Relaxed point defects in Sr2SnO4 (P42/ncm)

Each is one defect in a periodic cell, named by the atoms that it adds and removes. Nearby atoms may have rearranged, and its site needn't be the most stable one. Unless it was free, the lattice is the bulk crystal's, which may come from another functional.

O in place of one Sn atom (O65Sn15Sr32, charge -2), loosely relaxed in r2SCAN:
112
Lattice="11.5457 0 0 0 11.5457 0 0 0 12.5012" pbc="T T T"
Sn 5.794 2.879 0.005
Sn 2.901 5.776 0.019
Sn 8.665 5.76 0.027
O 10.095 7.216 0.027
Sn 5.766 8.66 0.001
O 7.214 10.082 0.015
O 1.484 4.325 0.056
O 10.104 10.103 0.236
O 4.327 10.11 0.261
O 4.361 4.339 0.367
O 10.113 4.346 0.373
Sr 0.089 0.071 1.697
Sr 2.82 2.792 1.827
Sr 5.85 5.863 1.839
Sr 8.599 8.603 1.845
Sr 5.818 0.035 1.879
Sr 8.679 2.761 1.886
Sr 0.086 5.862 1.883
Sr 2.79 8.628 1.851
O 2.686 0.192 1.976
O 8.467 0.208 2.01
O 0.22 2.638 1.995
O 6.062 2.618 2.018
O 2.68 6.043 2.038
O 0.208 8.486 2.032
O 5.948 8.475 2.033
O 8.432 5.961 2.057
O 11.486 11.478 3.937
O 3.148 3.123 4.165
O 5.542 5.523 4.166
O 11.311 5.466 4.181
O 3.047 8.865 4.213
O 8.787 8.864 4.16
O 5.484 11.395 4.225
O 9.039 2.828 4.299
Sr 5.709 2.875 4.384
Sr 8.794 5.614 4.419
Sr 2.954 5.713 4.408
Sr 5.665 8.763 4.409
Sr 0.112 2.567 4.455
Sr 11.479 9.08 4.549
Sr 2.601 11.418 4.45
Sr 9.079 11.48 4.458
O 7.29 7.064 5.866
O 7.471 1.191 6.005
O 1.463 7.156 5.959
O 1.689 1.444 6.053
O 7.148 4.183 6.12
Sn 2.965 2.919 6.239
O 1.447 4.322 6.199
Sn 5.785 5.749 6.192
Sn 11.542 5.748 6.174
O 4.422 7.295 6.182
Sn 8.584 8.6 6.205
O 4.594 1.66 6.301
Sn 8.666 2.832 6.318
O 10.09 7.167 6.253
Sn 2.871 8.657 6.281
O 6.985 9.897 6.286
Sn 5.756 11.538 6.25
O 1.399 9.979 6.423
O 10.462 1.612 6.511
O 4.275 4.448 6.517
O 9.932 10.007 6.459
O 10.03 4.349 6.561
O 4.21 10.221 6.579
O 10.874 0.397 7.303
Sr 2.566 0.118 7.942
Sr 11.535 8.592 7.954
Sr 5.8 2.871 8.121
Sr 0.196 3.125 8.114
Sr 2.821 5.809 8.083
Sr 8.599 5.844 8.079
Sr 5.733 8.583 8.079
Sr 8.505 11.428 8.065
O 6.016 5.902 8.246
O 6.004 0.188 8.296
O 8.374 2.717 8.319
O 2.783 2.864 8.327
O 0.203 5.881 8.261
O 2.814 8.301 8.324
O 8.37 8.38 8.295
O 0.058 0.714 8.525
O 11.326 8.816 10.43
O 3.068 11.34 10.414
O 5.55 3.15 10.491
O 11.342 3.259 10.493
O 3.114 5.559 10.49
O 8.874 5.596 10.482
O 5.584 8.841 10.469
O 8.848 11.264 10.454
Sr 2.95 8.718 10.648
Sr 5.668 11.461 10.627
Sr 2.976 2.972 10.677
Sr 8.744 2.961 10.655
Sr 5.714 5.719 10.652
Sr 11.475 5.789 10.657
Sr 8.693 8.678 10.66
Sr 11.41 11.433 10.757
O 1.417 1.439 12.125
O 7.197 1.418 12.117
O 1.444 7.212 12.185
O 7.202 7.192 12.227
Sn 2.884 0.005 12.449
O 10.077 1.466 12.414
O 1.443 10.089 12.431
O 4.316 1.464 12.478
Sn 0.006 2.92 12.489
O 7.251 4.302 12.489
O 4.329 7.222 12.492
Sn -0.001 8.645 12.499
Sn 8.629 11.539 12.48

O in place of one Sn atom (O65Sn15Sr32, charge -4), loosely relaxed in r2SCAN:
112
Lattice="11.5457 0 0 0 11.5457 0 0 0 12.5012" pbc="T T T"
Sn 8.605 0.004 0.041
Sn 5.751 2.908 0.001
O 1.414 4.35 0.022
O 10.105 7.19 0.024
O 4.319 1.479 0.087
O 7.182 10.104 0.171
O 4.312 4.347 0.327
O 10.068 4.315 0.294
O 10.069 10.087 0.298
O 4.323 10.081 0.375
Sr 0.055 0.112 1.684
Sr 2.769 2.83 1.825
Sr 5.821 5.803 1.839
Sr 2.8 8.606 1.832
Sr 8.585 8.563 1.827
Sr 5.836 0.115 1.856
Sr 8.595 2.838 1.853
Sr 0.047 5.799 1.879
O 2.645 0.229 2.008
O 8.5 0.292 2.05
O 0.156 2.694 1.985
O 6.017 2.76 2.025
O 2.664 6.037 1.978
O 8.417 5.956 1.991
O 5.942 8.309 2.002
O 0.228 8.402 2.015
O 11.444 11.379 3.886
O 3.111 3.223 4.14
O 3.126 8.74 4.146
O 5.798 11.288 4.134
O 8.786 3.178 4.202
O 11.384 5.426 4.226
O 5.648 5.566 4.191
O 8.748 8.733 4.155
Sr 5.687 2.974 4.398
Sr 8.691 5.732 4.383
Sr 2.865 5.776 4.386
Sr 5.715 8.767 4.364
Sr 2.388 0.034 4.495
Sr 11.367 2.74 4.475
Sr 11.501 9.017 4.512
Sr 9.027 11.437 4.512
O 1.309 7.346 5.909
O 4.213 1.304 6.014
O 7.027 1.632 6.02
O 1.393 1.684 5.986
O 7.024 7.365 5.988
Sn 5.788 -0.001 6.143
O 9.911 1.415 6.235
Sn 2.91 2.93 6.203
Sn 5.769 5.774 6.241
O 4.174 7.034 6.205
O 9.88 6.968 6.182
Sn 2.916 8.649 6.202
Sn 8.64 8.608 6.24
Sn 8.639 2.917 6.277
O 7.386 4.53 6.272
O 1.678 4.571 6.328
Sn 0.005 5.775 6.272
O 1.635 10.142 6.288
O 7.33 10.219 6.306
O 4.533 9.926 6.418
O 10.104 9.912 6.39
O 4.529 4.175 6.473
O 10.278 4.182 6.649
Sr 0.055 2.316 7.935
Sr 3.054 0.014 7.967
Sr 8.703 0.006 7.967
Sr 0.158 9.053 8.011
Sr 5.788 2.758 8.082
Sr 8.66 5.812 8.082
Sr 2.822 5.887 8.089
Sr 5.832 8.599 8.073
O 5.797 0.198 8.23
O 2.922 2.656 8.259
O 8.336 2.745 8.333
O 5.906 5.985 8.294
O 0.207 6.169 8.279
O 8.385 8.395 8.304
O 2.882 8.45 8.296
O 10.991 11.536 8.566
O 0.886 0.007 8.831
O 11.352 3.114 10.418
O 3.079 5.465 10.449
O 5.524 3.065 10.476
O 8.901 5.558 10.455
O 11.268 8.86 10.488
O 5.624 8.952 10.479
O 8.643 11.288 10.509
O 3.295 11.366 10.5
Sr 2.92 2.885 10.597
Sr 8.731 2.955 10.644
Sr 5.679 5.677 10.64
Sr 11.489 5.729 10.568
Sr 8.714 8.721 10.628
Sr 2.978 8.807 10.637
Sr 5.802 11.503 10.618
Sr 11.34 11.428 10.871
O 1.457 7.226 12.085
O 7.224 7.225 12.133
O 1.44 1.449 12.166
O 7.189 1.47 12.223
O 10.052 1.467 12.417
Sn 11.528 2.908 12.448
O 7.184 4.358 12.418
O 4.324 7.21 12.363
O 1.457 10.09 12.448
Sn 2.915 0.005 12.494
Sn 2.868 5.776 12.459
Sn 8.653 5.77 12.47
Sn 0.001 8.626 12.497
Sn 5.765 8.654 12.499

O in place of one Sn atom (O65Sn15Sr32, charge -1, atomic moments summing to 0.8 μB), loosely relaxed in r2SCAN:
112
Lattice="11.5457 0 0 0 11.5457 0 0 0 12.5012" pbc="T T T"
Sn 0.005 2.918 0.005
Sn 5.793 2.879 0.006
Sn 2.897 5.779 0.017
Sn 8.665 5.759 0.015
O 10.094 7.224 0.016
Sn 11.542 8.655 0.001
O 7.221 10.083 0.015
O 1.477 4.324 0.07
O 4.329 10.116 0.267
O 10.119 10.12 0.266
O 4.356 4.338 0.351
O 10.118 4.347 0.369
Sr 0.099 0.081 1.708
Sr 2.825 2.802 1.829
Sr 5.848 5.855 1.832
Sr 2.799 8.625 1.843
Sr 8.589 8.587 1.825
Sr 5.836 0.041 1.865
Sr 8.665 2.768 1.886
Sr 0.084 5.868 1.872
O 2.666 0.195 2
O 8.497 0.202 2.03
O 0.208 2.619 2.026
O 6.048 2.626 2.023
O 2.683 6.039 2.039
O 8.436 5.956 2.048
O 0.196 8.506 2.049
O 5.944 8.467 2.024
O 11.491 11.465 4.013
O 8.791 8.849 4.146
O 3.146 3.136 4.165
O 5.546 5.523 4.173
O 11.315 5.459 4.184
O 3.065 8.873 4.204
O 5.507 11.389 4.22
O 9.05 2.818 4.309
Sr 5.7 2.885 4.389
Sr 8.781 5.622 4.409
Sr 2.961 5.714 4.406
Sr 5.675 8.747 4.4
Sr 0.101 2.723 4.479
Sr 11.483 8.938 4.548
Sr 2.751 11.44 4.471
Sr 8.946 11.459 4.472
O 7.286 7.069 5.869
O 1.453 7.168 5.929
O 7.438 1.214 5.995
O 1.65 1.452 6.005
O 7.157 4.19 6.138
Sn 2.95 2.916 6.231
O 1.455 4.338 6.212
Sn 5.782 5.747 6.2
Sn 11.543 5.755 6.187
O 10.094 7.174 6.213
O 4.401 7.285 6.188
Sn 8.584 8.599 6.196
O 4.548 1.618 6.291
Sn 8.663 2.832 6.32
Sn 2.861 8.663 6.259
O 7.004 9.911 6.267
Sn 5.756 11.531 6.251
O 1.386 10.001 6.372
O 9.929 10.019 6.417
O 10.468 1.536 6.511
O 4.282 4.427 6.531
O 10.047 4.33 6.556
O 4.214 10.208 6.567
O 10.895 0.373 7.311
Sr 2.607 0.121 7.933
Sr 11.531 8.617 7.953
Sr 5.799 2.85 8.113
Sr 0.191 3.124 8.117
Sr 2.809 5.825 8.078
Sr 8.596 5.847 8.077
Sr 5.747 8.587 8.074
Sr 8.5 11.44 8.066
O 6.008 5.921 8.249
O 5.996 0.172 8.295
O 8.392 2.672 8.318
O 2.775 2.829 8.315
O 0.182 5.911 8.259
O 2.773 8.335 8.307
O 8.399 8.389 8.284
O 0.101 0.716 8.479
O 11.337 8.85 10.432
O 3.044 11.349 10.417
O 5.552 3.13 10.486
O 11.356 3.23 10.5
O 3.096 5.558 10.484
O 8.883 5.583 10.475
O 5.577 8.857 10.463
O 8.866 11.275 10.459
Sr 5.663 11.47 10.639
Sr 2.967 2.968 10.683
Sr 8.748 2.951 10.657
Sr 5.714 5.71 10.656
Sr 11.484 5.774 10.66
Sr 2.933 8.726 10.652
Sr 8.7 8.682 10.659
Sr 11.424 11.452 10.752
O 7.204 1.416 12.141
O 1.408 1.429 12.167
O 1.438 7.22 12.201
O 7.204 7.194 12.216
O 10.09 1.459 12.444
Sn 2.886 0.004 12.463
O 4.314 1.461 12.485
O 7.252 4.298 12.491
O 4.324 7.225 12.48
Sn 5.765 8.659 12.494
O 1.433 10.106 12.465
Sn 8.64 11.539 12.49

O in place of one Sn atom (O65Sn15Sr32, charge +1, atomic moments summing to 0.8 μB), loosely relaxed in r2SCAN:
112
Lattice="11.5457 0 0 0 11.5457 0 0 0 12.5012" pbc="T T T"
Sn 8.653 0.004 0.032
O 10.089 1.464 0.026
Sn -0.001 2.902 -0.001
Sn 8.654 5.772 0.003
O 10.079 7.243 0.048
Sn 0.007 8.65 0.032
Sn 5.775 8.651 0.004
O 1.467 10.086 0.023
O 7.247 10.075 0.045
O 4.355 4.352 0.308
O 10.124 4.352 0.317
O 4.355 10.122 0.317
O 10.156 10.153 0.304
Sr 0.123 0.121 1.743
Sr 5.871 0.072 1.835
Sr 8.573 2.828 1.823
Sr 0.075 5.868 1.835
Sr 2.831 8.571 1.823
Sr 8.596 8.593 1.831
Sr 2.83 2.828 1.853
Sr 5.831 5.829 1.858
O 2.696 0.211 2.042
O 0.214 2.694 2.042
O 5.947 2.681 2.037
O 2.683 5.946 2.037
O 8.42 5.966 2.038
O 5.97 8.418 2.038
O 8.5 0.204 2.083
O 0.208 8.497 2.083
O 8.785 3.177 4.197
O 11.356 5.587 4.221
O 3.178 8.785 4.198
O 8.835 8.83 4.189
O 5.586 11.355 4.221
O 11.487 11.483 4.206
O 3.103 3.099 4.292
O 5.523 5.523 4.287
Sr 5.738 2.941 4.403
Sr 11.376 3.071 4.381
Sr 2.943 5.735 4.403
Sr 8.72 5.766 4.422
Sr 5.767 8.717 4.422
Sr 3.072 11.375 4.381
Sr 11.457 8.751 4.526
Sr 8.755 11.455 4.527
O 0.262 0.258 5.52
O 1.259 1.258 5.49
O 7.186 1.47 5.943
O 1.473 7.183 5.944
O 7.217 7.213 5.959
O 10.107 1.503 6.198
Sn 8.644 2.908 6.228
O 10.1 7.202 6.24
Sn 2.909 8.644 6.228
O 1.5 10.106 6.195
O 7.201 10.095 6.235
O 4.229 1.373 6.255
Sn 2.947 2.945 6.306
O 1.371 4.225 6.251
O 7.189 4.307 6.339
Sn 5.773 5.773 6.318
Sn 11.543 5.778 6.271
O 4.311 7.193 6.341
Sn 8.665 8.663 6.256
Sn 5.78 11.542 6.27
O 10.08 10.08 6.426
O 10.07 4.366 6.541
O 4.363 10.072 6.543
O 4.327 4.33 6.773
Sr 8.787 0.008 8.039
Sr 11.469 2.729 8.043
Sr 0.006 8.785 8.039
Sr 2.728 11.469 8.042
Sr 5.932 2.763 8.115
Sr 2.767 5.932 8.117
Sr 8.621 5.883 8.108
Sr 5.884 8.619 8.108
O 2.443 2.444 8.199
O 6.015 0.209 8.285
O 8.553 2.628 8.276
O 0.215 6.007 8.285
O 6.046 6.042 8.325
O 8.479 8.48 8.311
O 2.624 8.553 8.275
O 0.038 0.034 8.432
O 5.56 3.075 10.451
O 11.346 3.058 10.455
O 3.08 5.556 10.452
O 8.901 5.553 10.475
O 5.556 8.898 10.475
O 11.349 8.865 10.492
O 3.06 11.343 10.454
O 8.868 11.348 10.492
Sr 2.897 2.895 10.611
Sr 8.743 2.928 10.684
Sr 5.698 5.696 10.669
Sr 11.481 5.72 10.653
Sr 2.934 8.739 10.682
Sr 8.733 8.729 10.688
Sr 5.722 11.48 10.653
Sr 11.441 11.439 10.791
O 1.404 1.401 12.241
O 7.192 1.423 12.231
O 1.427 7.19 12.229
O 7.198 7.194 12.171
O 4.291 1.478 12.474
Sn 5.76 2.888 12.493
O 1.48 4.289 12.473
O 7.237 4.297 12.489
Sn 2.891 5.757 12.493
O 4.3 7.235 12.491
Sn 2.905 11.541 12.5

Sr in place of one O atom (O63Sn16Sr33, charge +2), loosely relaxed in r2SCAN:
112
Lattice="11.5457 0 0 0 11.5457 0 0 0 12.5012" pbc="T T T"
O 10.108 1.439 0.021
O 7.108 4.233 0.001
O 1.276 4.512 0.031
O 7.378 9.925 0.034
O 1.547 10.204 0.005
Sn 11.505 2.92 0.089
Sn 8.615 5.718 0.053
Sn 2.851 5.837 0.066
O 4.333 7.212 0.098
O 10.106 7.213 0.083
Sn 5.808 8.595 0.064
Sn 0.046 8.714 0.055
Sn 8.701 11.512 0.088
O 4.177 4.264 0.18
O 4.475 10.163 0.178
O 10 4.259 0.394
O 10.198 10.165 0.394
Sr 0.223 0.086 1.823
Sr 8.431 2.798 1.821
Sr 5.789 5.767 1.846
Sr 2.87 8.664 1.847
Sr 5.803 0.025 1.931
Sr 2.857 2.859 1.933
Sr 0.049 5.884 1.865
Sr 8.609 8.547 1.865
O 2.911 0.258 2.009
O 5.751 2.629 2.01
O 8.352 0.207 2.076
O 0.309 2.682 2.077
O 2.706 5.923 2.094
O 8.374 5.925 2.067
O 0.285 8.506 2.069
O 5.953 8.51 2.092
O 8.826 3.023 4.181
O 5.51 5.514 4.215
O 11.345 5.558 4.204
O 3.154 8.918 4.215
O 8.856 8.876 4.204
O 11.371 11.41 4.182
O 5.504 0.02 4.339
O 3.161 2.863 4.338
Sr 5.71 2.885 4.418
Sr 11.483 2.935 4.421
Sr 2.952 5.642 4.45
Sr 8.747 5.709 4.408
Sr 11.458 8.724 4.408
Sr 5.714 8.784 4.449
Sr 2.953 11.544 4.418
Sr 8.717 11.5 4.421
O 1.489 7.165 5.916
O 7.179 7.26 5.92
O 1.484 1.358 6.107
O 7.183 1.522 6.11
O 10.108 1.448 6.222
Sn 8.705 2.901 6.209
O 1.456 4.301 6.209
O 7.313 4.412 6.175
Sn 0.014 5.769 6.224
Sn 5.781 5.797 6.209
O 10.108 7.221 6.231
Sn 2.878 8.636 6.208
Sn 8.646 8.663 6.225
O 1.339 10.011 6.174
O 7.196 10.122 6.215
Sn 11.502 11.531 6.209
O 4.333 7.22 6.339
Sn 5.773 0.031 6.376
Sn 2.887 2.855 6.374
O 10.14 4.322 6.483
O 10.057 10.119 6.482
O 4.347 4.321 6.576
O 4.308 10.117 6.577
O 4.332 1.445 6.798
Sr 6.183 3.238 8.003
Sr 2.465 11.185 7.996
Sr 8.699 0.062 8.111
Sr 11.504 2.829 8.109
Sr 8.701 5.849 8.093
Sr 2.774 5.875 8.075
Sr 5.888 8.555 8.075
Sr 11.505 8.588 8.092
O 0.038 0.097 8.295
O 8.617 2.793 8.294
O 6.073 5.871 8.263
O 0.163 5.978 8.274
O 8.503 8.454 8.276
O 2.59 8.557 8.262
O 6.125 0.055 8.412
O 2.531 2.828 8.408
Sr 4.329 1.445 9.305
O 5.594 3.152 10.357
O 3.052 11.282 10.354
O 11.391 3.15 10.529
O 8.87 5.584 10.515
O 2.996 5.751 10.488
O 5.661 8.685 10.487
O 11.339 8.845 10.516
O 8.814 11.279 10.529
Sr 8.718 2.957 10.731
Sr 2.496 3.337 10.737
Sr 5.685 5.734 10.69
Sr 11.443 5.847 10.7
Sr 8.766 8.588 10.701
Sr 2.975 8.699 10.689
Sr 6.168 11.098 10.741
Sr 11.493 11.476 10.73
O 7.169 1.35 12.229
O 1.497 1.543 12.23
O 7.179 7.123 12.272
O 1.487 7.315 12.275
Sn 3.061 0.149 12.42
Sn 5.599 2.738 12.421

Sr in place of one O atom (O63Sn16Sr33, charge +4), loosely relaxed in r2SCAN:
112
Lattice="11.5457 0 0 0 11.5457 0 0 0 12.5012" pbc="T T T"
Sn 2.919 -0.001 0.024
Sn 5.739 2.903 0.048
O 1.378 4.344 0.041
Sn 2.882 5.765 0.03
O 4.352 7.2 0.018
Sn 0.019 8.603 0.015
Sn 5.78 8.676 0.025
O 7.226 10.148 0.001
O 9.984 4.249 0.072
O 7.094 4.469 0.099
Sn 8.645 5.821 0.05
O 1.475 10.062 0.108
O 4.348 10.119 0.243
O 10.174 10.119 0.155
O 4.246 4.263 0.363
Sr 0.026 0.051 1.821
Sr 5.89 0.057 1.776
Sr 2.741 2.81 1.791
Sr 0.031 5.819 1.804
Sr 5.818 5.882 1.827
Sr 8.632 8.605 1.818
O 8.676 0.262 1.917
O 11.506 2.638 1.944
Sr 8.674 2.806 1.865
Sr 2.806 8.603 1.856
O 2.73 0.248 2.031
O 6.038 2.599 2.032
O 0.128 8.432 2.033
O 8.591 5.928 2.076
O 2.66 6.005 2.05
O 5.947 8.533 2.059
O 5.574 5.462 4.147
O 2.99 2.942 4.175
O 11.372 5.544 4.178
O 8.937 8.923 4.186
O 11.321 11.444 4.215
O 5.712 11.45 4.16
O 9.047 2.677 4.347
Sr 0.033 2.957 4.343
O 2.723 9.068 4.256
Sr 8.649 11.5 4.296
Sr 3.018 0.043 4.366
Sr 5.728 2.905 4.376
Sr 8.757 5.606 4.425
Sr 2.969 5.686 4.387
Sr 5.692 8.731 4.407
Sr 11.504 8.693 4.355
O 7.256 7.136 5.829
O 4.316 7.236 6.044
O 1.365 7.313 6.001
O 1.4 1.462 6.145
Sn 5.79 5.745 6.147
O 7.398 1.261 6.178
O 4.418 1.479 6.19
Sn 2.947 2.879 6.205
O 7.257 4.236 6.152
O 1.571 4.41 6.159
Sn 0.029 5.777 6.181
Sn 8.658 8.593 6.163
O 7.11 9.961 6.168
Sn 5.784 11.528 6.187
Sn 11.527 11.534 6.173
O 10.069 7.134 6.263
Sn 2.845 8.703 6.253
Sn 8.725 2.801 6.363
O 4.285 10.142 6.356
O 10.181 4.239 6.47
O 4.365 4.315 6.459
O 10.132 10.086 6.598
O 1.379 10.248 6.825
O 10.286 1.317 7.081
Sr 0.417 3.289 7.985
Sr 8.54 5.812 8.031
Sr 5.709 8.541 8.043
Sr 8.274 11.105 7.994
Sr 3.148 0.083 8.092
Sr 5.783 2.881 8.078
Sr 2.972 5.848 8.061
Sr 0.046 8.417 8.061
O 0.253 5.847 8.24
O 5.914 5.961 8.194
O 8.409 8.489 8.208
O 5.796 0.057 8.265
O 2.848 2.715 8.263
O 2.911 8.377 8.265
O 8.38 2.925 8.399
Sr 9.98 1.558 9.474
O 0.036 3.12 10.335
O 8.794 11.197 10.329
O 11.474 8.78 10.437
O 5.665 3.22 10.495
O 3.089 5.583 10.482
O 8.698 5.758 10.46
O 5.622 8.787 10.467
O 2.877 11.28 10.46
Sr 8.699 8.604 10.645
Sr 2.962 3.005 10.688
Sr 11.509 5.746 10.674
Sr 5.687 5.854 10.661
Sr 2.983 8.64 10.672
Sr 5.734 11.429 10.699
Sr 8.211 3.373 10.774
Sr 0.295 11.172 10.853
O 10.161 1.39 11.983
O 7.262 1.487 12.159
O 1.462 7.204 12.218
O 1.445 1.433 12.256
O 7.258 7.292 12.34
Sn 8.698 0.001 12.388
O 4.362 1.417 12.359
Sn 11.515 2.875 12.403
O 10.136 7.18 12.458

Sr in place of one O atom (O63Sn16Sr33, charge +3, atomic moments summing to 0.6 μB), loosely relaxed in r2SCAN:
112
Lattice="11.5457 0 0 0 11.5457 0 0 0 12.5012" pbc="T T T"
O 7.152 4.267 0.003
O 1.298 4.493 0.038
O 7.357 9.944 0.039
O 1.501 10.171 0.006
Sn 11.522 2.912 0.077
Sn 8.638 5.738 0.054
Sn 2.855 5.827 0.07
O 4.334 7.212 0.117
O 10.106 7.213 0.081
Sn 5.805 8.605 0.069
Sn 0.022 8.693 0.055
Sn 8.684 11.52 0.077
O 4.182 4.234 0.184
O 4.472 10.193 0.185
O 10.021 4.266 0.378
O 10.178 10.158 0.376
Sr 0.142 0.074 1.847
Sr 8.513 2.81 1.847
Sr 5.813 0.01 1.933
Sr 2.846 2.874 1.933
Sr 5.81 5.825 1.873
Sr 0.052 5.876 1.87
Sr 2.85 8.606 1.873
Sr 8.606 8.556 1.869
O 2.932 0.287 1.978
O 5.732 2.599 1.977
O 8.376 0.237 2.064
O 0.286 2.65 2.064
O 2.719 5.911 2.095
O 8.395 5.928 2.068
O 0.264 8.506 2.069
O 5.942 8.522 2.094
O 8.834 3.023 4.189
O 5.515 5.518 4.213
O 11.35 5.556 4.205
O 3.145 8.916 4.213
O 8.851 8.876 4.205
O 11.367 11.408 4.188
O 5.508 0.026 4.33
O 3.156 2.859 4.329
Sr 5.712 2.889 4.417
Sr 11.488 2.931 4.427
Sr 8.749 5.712 4.419
Sr 11.455 8.72 4.418
Sr 2.952 11.541 4.417
Sr 8.716 11.501 4.428
Sr 2.951 5.635 4.457
Sr 5.711 8.793 4.457
O 1.49 7.163 5.925
O 7.176 7.263 5.929
O 1.486 1.352 6.11
O 7.182 1.527 6.113
O 10.106 1.447 6.235
Sn 8.705 2.904 6.215
O 1.458 4.3 6.208
O 7.312 4.413 6.179
Sn 0.015 5.767 6.226
Sn 5.782 5.798 6.206
O 10.106 7.219 6.229
Sn 2.877 8.634 6.205
Sn 8.645 8.665 6.227
O 1.341 10.013 6.181
O 7.195 10.124 6.213
Sn 11.5 11.529 6.214
O 4.333 7.22 6.336
Sn 5.772 0.032 6.365
Sn 2.887 2.854 6.364
O 10.144 4.32 6.486
O 10.055 10.119 6.485
O 4.354 4.316 6.565
O 4.299 10.124 6.566
O 4.335 1.449 6.775
Sr 6.192 3.264 8.018
Sr 2.463 11.165 8.018
Sr 8.684 0.063 8.101
Sr 11.521 2.825 8.101
Sr 2.777 5.87 8.063
Sr 8.708 5.856 8.088
Sr 5.883 8.563 8.064
Sr 11.495 8.577 8.088
O 0.047 0.086 8.3
O 8.611 2.801 8.301
O 6.069 5.866 8.264
O 0.168 5.973 8.276
O 8.496 8.458 8.277
O 2.592 8.565 8.264
O 6.116 0.045 8.401
O 2.543 2.841 8.398
Sr 4.326 1.441 9.26
O 5.516 3.123 10.408
O 3.136 11.306 10.409
O 11.405 3.141 10.527
O 8.872 5.594 10.516
O 3.018 5.773 10.495
O 5.639 8.661 10.494
O 11.336 8.835 10.517
O 8.799 11.29 10.527
Sr 8.775 2.971 10.713
Sr 2.518 3.35 10.722
Sr 5.691 5.799 10.671
Sr 11.448 5.839 10.693
Sr 2.97 8.634 10.67
Sr 8.76 8.595 10.695
Sr 6.141 11.084 10.724
Sr 11.432 11.462 10.712
O 7.112 1.35 12.208
O 1.554 1.542 12.21
O 7.186 7.137 12.286
O 1.481 7.302 12.289
Sn 2.956 0.035 12.445
Sn 5.703 2.851 12.444
O 10.107 1.439 12.494

Sr in place of one O atom (O63Sn16Sr33, charge +1, atomic moments summing to 0.9 μB), loosely relaxed in r2SCAN:
112
Lattice="11.5457 0 0 0 11.5457 0 0 0 12.5012" pbc="T T T"
O 10.107 1.44 0.014
O 1.26 4.532 0.024
O 7.395 9.906 0.028
Sn 11.495 2.931 0.083
Sn 8.619 5.719 0.052
Sn 2.84 5.852 0.083
O 4.335 7.211 0.117
O 10.106 7.213 0.084
Sn 5.82 8.579 0.082
Sn 0.042 8.713 0.053
Sn 8.713 11.502 0.083
O 4.165 4.319 0.216
O 4.487 10.106 0.213
O 9.991 4.259 0.407
O 10.209 10.166 0.406
Sr 0.238 0.102 1.82
Sr 8.419 2.782 1.82
Sr 5.798 5.736 1.843
Sr 2.863 8.696 1.844
Sr 5.793 0.068 1.917
Sr 2.867 2.814 1.918
Sr 0.046 5.879 1.868
Sr 8.613 8.552 1.868
O 2.837 0.217 2.08
O 8.35 0.186 2.081
O 0.312 2.703 2.082
O 5.824 2.667 2.08
O 8.385 5.933 2.07
O 2.659 5.962 2.111
O 0.275 8.5 2.071
O 6 8.472 2.11
O 8.851 3.023 4.186
O 5.503 5.518 4.216
O 11.335 5.547 4.209
O 3.157 8.916 4.216
O 8.866 8.885 4.209
O 11.352 11.408 4.185
O 5.51 0.013 4.344
O 3.153 2.872 4.344
Sr 5.706 2.894 4.439
Sr 11.489 2.931 4.418
Sr 2.95 5.637 4.443
Sr 8.747 5.703 4.405
Sr 11.457 8.728 4.404
Sr 5.711 8.791 4.443
Sr 2.957 11.536 4.439
Sr 8.715 11.501 4.418
O 1.486 7.162 5.899
O 7.18 7.263 5.902
O 1.476 1.363 6.102
O 7.191 1.516 6.104
O 10.106 1.447 6.23
Sn 8.708 2.902 6.21
O 1.454 4.304 6.221
O 7.319 4.419 6.164
Sn 0.013 5.77 6.225
Sn 5.781 5.801 6.204
O 10.106 7.22 6.225
Sn 2.878 8.631 6.203
Sn 8.647 8.662 6.226
O 1.333 10.007 6.166
O 7.198 10.121 6.224
Sn 11.497 11.531 6.208
O 4.333 7.22 6.334
Sn 5.776 0.029 6.382
Sn 2.884 2.856 6.381
O 10.142 4.323 6.499
O 10.056 10.116 6.498
O 4.341 4.326 6.576
O 4.313 10.111 6.576
O 4.333 1.447 6.803
Sr 6.176 3.234 7.977
Sr 2.479 11.198 7.975
Sr 8.699 0.061 8.12
Sr 11.507 2.827 8.119
Sr 8.698 5.845 8.096
Sr 2.776 5.876 8.08
Sr 5.884 8.558 8.081
Sr 11.505 8.588 8.095
O 6.079 5.894 8.248
O 2.581 8.537 8.246
O 0.043 0.097 8.289
O 8.615 2.788 8.29
O 0.169 5.994 8.269
O 8.495 8.437 8.27
O 6.128 0.062 8.42
O 2.53 2.825 8.418
Sr 4.325 1.44 9.341
O 5.589 3.244 10.267
O 3.046 11.189 10.268
O 11.368 3.198 10.515
O 8.886 5.599 10.51
O 2.987 5.764 10.486
O 5.672 8.67 10.485
O 11.323 8.831 10.51
O 8.836 11.233 10.515
Sr 8.712 2.966 10.729
Sr 5.672 5.735 10.686
Sr 11.455 5.854 10.696
Sr 8.754 8.581 10.697
Sr 2.989 8.699 10.683
Sr 11.502 11.468 10.729
Sr 2.515 3.347 10.765
Sr 6.149 11.087 10.767
O 7.24 1.337 12.207
O 1.427 1.556 12.21
O 7.182 7.112 12.265
O 1.486 7.327 12.268
Sn 3.058 0.142 12.404
Sn 5.602 2.745 12.404
O 7.123 4.242 12.487
O 1.532 10.195 12.492
